Relaxed structures from a DFT study of a free-standing 1.07 nm thick (100) film of Cu (Fm-3m); 6 atomic layers, with 7.8 H atoms/nm² adsorbed in an ordered layer on the top face

They can include metastable forms, forms that only their symmetry keeps from distorting, and reference structures, such as a clean host or a free molecule. Many lattices were held, and may come from another functional.

A film (12 Cu and 1 H atoms), relaxed in PBEsol:
13
Lattice="2.5284 2.5284 0 -2.5284 2.5284 0 0 0 23.9" pbc="T T F"
Cu -1.182 1.19 7.612
Cu -1.181 3.718 7.609
Cu 0.085 2.45 9.336
Cu -2.444 2.45 9.336
Cu -1.174 1.177 11.129
Cu -1.175 3.704 11.119
Cu 0.095 2.43 12.901
Cu 0.093 4.959 12.901
Cu -1.163 3.683 14.667
Cu 1.363 3.685 14.677
Cu 0.103 2.41 16.469
Cu 0.104 4.938 16.47
H 1.374 3.665 17.028

A film (12 Cu and 1 H atoms), relaxed in r2SCAN:
13
Lattice="2.5284 2.5284 0 -2.5284 2.5284 0 0 0 23.9" pbc="T T F"
Cu 1.229 1.265 7.489
Cu 1.229 3.793 7.486
Cu -0.036 2.529 9.227
Cu 2.493 2.529 9.227
Cu 1.229 1.265 11.037
Cu 1.229 3.793 11.027
Cu -0.036 2.529 12.826
Cu 2.493 2.529 12.826
Cu 1.229 1.265 14.62
Cu 1.229 3.793 14.609
Cu -0.036 2.529 16.428
Cu 2.493 2.529 16.428
H 1.229 1.265 16.984
